Relaxed structures: Sc on ZnS(110)

The contact is strained to fit the semiconductor's face, in one or more orientations, and the learned potential PET-MAD chose the terminations. DFT then relaxed each cell, with the semiconductor's middle held.

A periodic cell with two interfaces (S71Sc52Zn61), relaxed in r2SCAN:
184
Lattice="-7.6198 5.388 0 -3.8099 -10.776 0 -3.6124 -3.993 36.4878" pbc="T T T"
Zn -5.715 -8.082 0
S -7.62 -6.735 0
S -3.81 -6.735 0
Zn -9.525 -2.694 0
Zn -5.715 -2.694 0
Zn -1.905 -2.694 0
S -7.62 -1.347 0
S -3.81 -1.347 0
Zn -5.715 2.694 0
S -7.62 4.041 0
S -5.715 -9.429 1.905
Zn -11.43 -5.388 1.905
Zn -7.62 -5.388 1.905
Zn -3.81 -5.388 1.905
S -9.525 -4.041 1.905
S -5.715 -4.041 1.905
S -1.905 -4.041 1.905
Zn -7.62 0 1.905
Zn -3.81 0 1.905
S -5.715 1.347 1.905
Zn -5.715 -8.082 3.81
S -7.62 -6.735 3.81
S -3.81 -6.735 3.81
Zn -9.525 -2.694 3.81
Zn -5.715 -2.694 3.81
Zn -1.905 -2.694 3.81
S -7.62 -1.347 3.81
S -3.81 -1.347 3.81
Zn -5.715 2.694 3.81
S -7.62 4.041 3.81
Zn -3.857 -5.279 5.603
S -1.865 -4.078 5.641
Zn -7.642 -5.378 5.742
S -9.572 -4.023 5.746
S -5.771 -4.005 5.66
Zn -7.587 -0.006 5.658
S -5.643 1.245 5.681
S -5.703 -9.379 5.817
Zn -11.479 -5.396 5.771
Zn -3.692 -0.086 5.8
Zn -9.776 -2.441 7.397
Zn -9.396 -8.099 7.465
S -3.916 -6.384 7.59
S -7.582 -1.444 7.608
S -11.342 -6.824 7.678
S -7.643 -6.671 7.653
Zn -1.633 -3.05 7.719
S -3.637 -1.581 7.654
Zn -5.536 -3.036 7.77
Zn -5.708 -8.096 7.94
Zn -7.882 0.524 8.869
Zn -5.857 -4.691 9.523
S -5.59 1.319 9.488
S -10.212 -2.748 9.733
Zn -5.903 -9.477 10.003
Zn -7.995 -6.002 9.982
Sc -3.003 -5.611 9.982
Sc -7.818 -2.645 9.984
Sc -4.287 -0.976 10.008
Sc -7.48 3.079 10.137
Zn -5.652 -7.076 10.642
S -11.351 -5.327 10.851
S -2.406 -2.731 10.947
S -8.22 -0.381 11.084
S -5.708 -2.74 11.286
Sc -8.04 -8.516 11.596
Sc -5.802 -11.284 12.089
Sc -11.24 -3.082 12.098
Sc -6.729 -5.065 12.18
Zn -4.088 -5.767 12.645
S -8.716 -3.495 12.576
S -6.855 2.564 12.633
S -4.481 -0.153 12.777
Sc -9.872 -5.805 12.984
Sc -9.026 1.071 12.961
Sc -4.082 -2.967 13.137
Sc -6.851 -1.364 13.077
S -7.641 -7.055 13.842
S -4.7 -10.21 14.012
Sc -9.271 -9.164 14.613
Sc -11.878 -7.436 14.982
Sc -3.142 -0.527 15.047
Sc -8.388 -3.218 15.07
Sc -10.664 -1.041 15.082
Sc -5.696 -4.934 15.163
Sc -6.213 -8.18 15.864
Sc -7.968 0.166 15.998
Sc -8.702 -6.163 16.072
Sc -11.181 -4.379 16.164
Sc -3.063 -3.46 16.2
Sc -5.756 -1.843 16.249
Sc -10.323 -8.284 17.481
Sc -5.354 -11.934 17.713
Sc -8.006 -10.226 17.735
Sc -7.012 -4.06 17.933
Sc -9.517 -2.229 17.891
Sc -4.504 -6 18.078
Sc -7.505 -7.233 18.821
Sc -9.127 1.25 18.761
Sc -10.062 -5.398 18.937
Sc -5.094 -9.185 19.092
Sc -4.178 -2.505 19.24
Sc -6.846 -0.742 19.355
S -9.583 -0.896 20.096
Sc -10.086 -8.245 20.43
Sc -12.765 -6.824 20.598
Sc -6.122 -5.184 20.709
Sc -8.541 -3.209 20.719
Sc -7.827 -10.376 20.837
S -8.672 -5.967 21.116
Sc -3.925 -7.379 21.458
S -5.413 -9.716 21.689
S -3.428 -1.93 21.853
Sc -9.712 1.087 21.897
Zn -6.715 0.374 22.106
Sc -5.841 -2.341 22.237
Sc -10.84 -5.387 22.454
Zn -11.378 -7.984 22.891
S -6.041 -6.778 22.9
Zn -4.517 -4.83 23.002
S -9.828 -3.164 22.969
Sc -8.55 -7.981 23.17
Sc -7.731 -4.798 23.233
Sc -6.147 -12.388 24.272
Sc -5.642 -8.771 24.302
Zn -7.754 0.911 24.347
S -6.605 -3.102 24.488
Sc -8.694 -1.607 24.53
Zn -10.275 0.682 24.574
S -7.692 -10.187 24.733
S -11.8 -5.21 24.918
S -8.497 -6.161 25.126
Zn -5.993 -0.667 25.251
Sc -10.724 -7.312 25.605
Sc -7.342 -4.127 26.587
Zn -3.589 -4.037 26.689
Zn -11.47 -9.882 26.832
S -5.583 -7.925 26.802
S -13.019 -7.835 26.797
S -9.361 -2.664 26.829
Zn -7.438 -9.34 27.011
Zn -11.34 -3.916 26.959
S -5.395 -2.46 27.07
S -9.496 -8.404 27.41
Zn -13.116 -6.683 28.819
Zn -5.495 -6.647 28.835
S -7.434 -5.351 28.835
S -11.214 -5.303 28.822
S -11.227 0.077 28.775
S -7.374 -10.721 28.888
Zn -9.409 -1.373 28.855
S -7.511 -0.069 28.93
Zn -9.303 -12.052 28.993
Zn -9.335 -6.706 28.953
S -13.139 -8.021 30.737
S -5.512 -8.008 30.735
Zn -3.594 -4.027 30.734
Zn -11.263 -9.39 30.758
Zn -7.408 -9.367 30.78
S -9.34 -8.058 30.84
Zn -11.252 -3.997 30.779
Zn -7.423 -3.997 30.768
S -9.347 -2.679 30.774
S -5.506 -2.682 30.823
Zn -9.327 -12.075 32.678
S -11.232 -10.728 32.678
S -7.422 -10.728 32.678
Zn -13.137 -6.687 32.678
Zn -9.327 -6.687 32.678
Zn -5.517 -6.687 32.678
S -11.232 -5.34 32.678
S -7.422 -5.34 32.678
Zn -9.327 -1.299 32.678
S -11.232 0.048 32.678
Zn -11.232 -9.381 34.583
Zn -7.422 -9.381 34.583
S -13.137 -8.034 34.583
S -9.327 -8.034 34.583
S -5.517 -8.034 34.583
Zn -11.232 -3.993 34.583
Zn -7.422 -3.993 34.583
Zn -3.612 -3.993 34.583
S -9.327 -2.646 34.583
S -5.517 -2.646 34.583

A periodic cell with two interfaces (S71Sc60Zn64), relaxed in r2SCAN:
195
Lattice="3.8099 5.388 0 -11.4297 10.776 0 -3.8754 2.9154 39.2684" pbc="T T T"
Zn -1.905 2.694 0
Zn 1.905 2.694 0
S -3.81 4.041 0
S 0 4.041 0
Zn -5.715 8.082 0
Zn -1.905 8.082 0
S -7.62 9.429 0
S -3.81 9.429 0
Zn -5.715 13.47 0
S -7.62 14.817 0
Zn -3.81 5.388 1.905
Zn 0 5.388 1.905
S -5.715 6.735 1.905
S -1.905 6.735 1.905
S 1.905 6.735 1.905
Zn -11.43 10.776 1.905
Zn -7.62 10.776 1.905
Zn -3.81 10.776 1.905
S -9.525 12.123 1.905
S -5.715 12.123 1.905
Zn -1.905 2.694 3.81
S -3.81 4.041 3.81
S 0 4.041 3.81
Zn -5.715 8.082 3.81
Zn -1.905 8.082 3.81
S -7.62 9.429 3.81
S -3.81 9.429 3.81
Zn -9.525 13.47 3.81
Zn -5.715 13.47 3.81
S -7.62 14.817 3.81
Zn -3.807 5.41 5.737
Zn 0.032 5.444 5.677
S -5.739 6.74 5.716
S -1.887 6.744 5.718
Zn -11.467 10.82 5.672
Zn -3.804 10.77 5.679
S -9.527 12.076 5.687
S -5.713 12.077 5.688
S 1.914 6.806 5.803
Zn -7.625 10.732 5.758
S -7.601 14.698 7.433
S -3.824 9.294 7.48
Zn -9.569 13.442 7.531
S 0.058 4.093 7.552
Zn -5.819 8.072 7.637
Zn -1.779 8.095 7.601
Zn -5.686 13.395 7.59
Zn -1.891 2.83 7.724
S -3.779 4.158 7.685
S -7.695 9.483 7.752
Zn -3.815 10.639 9.25
S -5.852 6.779 9.547
S -5.725 12.046 9.508
Zn -7.817 15.165 9.642
S -9.523 12.616 9.742
Zn 0.182 4.702 9.815
S -1.629 7.464 9.834
S -1.741 2.255 10.072
Zn -4.209 4.337 10.133
Sc -7.879 10.776 10.063
Sc -3.746 7.104 11.154
Sc -11.358 11.795 11.441
Sc -3.996 12.477 11.397
S -3.878 9.755 11.49
Sc 0.176 6.818 11.644
Sc -1.706 4.146 11.915
Sc -8.753 14.052 11.991
Zn -9.477 9.396 12.481
S -8.008 11.654 12.514
Sc -6.516 9.562 12.796
S -5.753 7.114 12.908
Sc -1.569 9.937 13.006
S -11.055 13.628 13.04
S -9.274 16.313 12.999
Zn -1.995 6.475 13.264
S -3.359 3.184 13.554
Zn -4.255 10.633 13.715
Sc -6.397 12.711 14.216
Sc -3.98 7.804 14.539
Sc 0.381 4.788 14.623
Sc -1.403 2.031 14.654
Zn -8.45 9.9 15.07
Sc -9.553 12.621 15.074
Sc -7.773 15.378 15.14
Sc -7.076 7.333 15.205
Sc -2.688 4.883 15.434
Sc -0.825 7.54 15.538
Sc -5.635 10.186 15.788
Sc -5.656 13.977 17.225
Sc -0.495 3.387 17.321
Sc -4.933 6.028 17.29
Sc 1.317 6.106 17.41
Sc -3.106 8.754 17.447
Sc -7.705 11.473 17.4
Sc -10.755 11.416 18.145
Sc -8.834 14.151 18.12
Sc -6.284 8.66 18.255
Sc -4.36 11.425 18.32
Sc -3.64 3.426 18.392
Sc -1.798 6.086 18.386
Sc -8.535 9.999 20.143
Sc -4.183 7.407 20.191
Sc -2.139 10.033 20.197
Sc -6.695 12.81 20.156
Sc -10.853 15.426 20.246
Sc -12.837 12.825 20.296
Sc -7.349 7.394 21.037
Sc -5.384 10.189 20.97
Sc -0.698 7.293 21.056
Sc -9.717 12.657 21.109
Sc -7.808 15.482 21.08
Sc -2.74 4.823 21.325
S -1.073 9.344 22.412
Sc -9.351 8.469 23.017
Zn -6.011 8.798 23.091
Sc -5.642 6.151 23.167
Sc -3.099 8.034 23.219
Sc -7.557 11.116 23.205
S -1.312 5.991 23.337
Sc -9.995 17.118 23.274
Zn -4.497 11.005 23.468
Sc -8.613 13.995 23.598
Sc -11.728 14.332 23.699
Sc -10.787 11.276 23.886
Sc -3.399 4.204 24.399
S -6.725 12.646 25.033
S -8.838 10.062 25.226
Zn -4.746 9.217 25.333
Sc -7.228 7.944 25.464
Zn -2.258 9.897 25.483
Zn -4.502 6.661 25.551
Zn -9.259 15.425 25.64
Sc -1.562 6.969 25.931
S -1.61 4.388 26.153
Sc -9.289 12.52 26.23
Sc -13.025 12.626 26.281
Sc -6.603 14.376 26.912
Sc -5.938 10.993 27.186
Sc -3.773 4.517 27.64
S -3.476 6.971 27.697
S -8.113 7.361 27.667
Sc -11.055 15.35 27.691
S 0.166 7.161 27.869
S -11.162 12.746 27.906
S -7.753 12.389 28.141
S -5.748 9.687 29.502
Zn -3.781 8.361 29.551
S -9.699 9.735 29.604
S -1.818 9.697 29.582
S -1.941 4.267 29.715
Zn -7.755 8.443 29.728
S -9.643 15.104 29.872
Zn -0.038 8.226 29.997
Zn -11.48 13.649 30.038
Zn -7.736 13.785 30.001
Zn -5.728 5.647 31.503
S -7.666 6.975 31.549
S -3.862 7.049 31.547
Zn -5.736 10.962 31.504
Zn -2.042 5.618 31.603
Zn -9.594 10.956 31.589
S -7.674 12.277 31.722
S -0.102 6.911 31.801
S -11.507 12.278 31.804
Zn -9.627 16.385 31.755
Zn -7.66 8.278 33.513
Zn -3.869 8.315 33.524
S -9.571 9.633 33.535
S -5.771 9.666 33.496
S -1.984 9.718 33.493
S -13.423 15.061 33.542
Zn -0.107 8.367 33.617
Zn -11.514 13.729 33.612
Zn -7.655 13.676 33.575
S -9.579 15.002 33.608
Zn -5.78 5.609 35.459
Zn -1.971 5.609 35.459
S -7.685 6.956 35.459
S -3.875 6.956 35.459
Zn -9.59 10.997 35.459
Zn -5.78 10.997 35.459
S -11.495 12.344 35.459
S -7.685 12.344 35.459
Zn -9.59 16.385 35.459
S -11.495 17.732 35.459
Zn -7.685 8.303 37.364
Zn -3.875 8.303 37.364
Zn -0.066 8.303 37.364
S -9.59 9.65 37.364
S -5.78 9.65 37.364
S -1.971 9.65 37.364
Zn -11.495 13.691 37.364
Zn -7.685 13.691 37.364
S -13.4 15.038 37.364
S -9.59 15.038 37.364
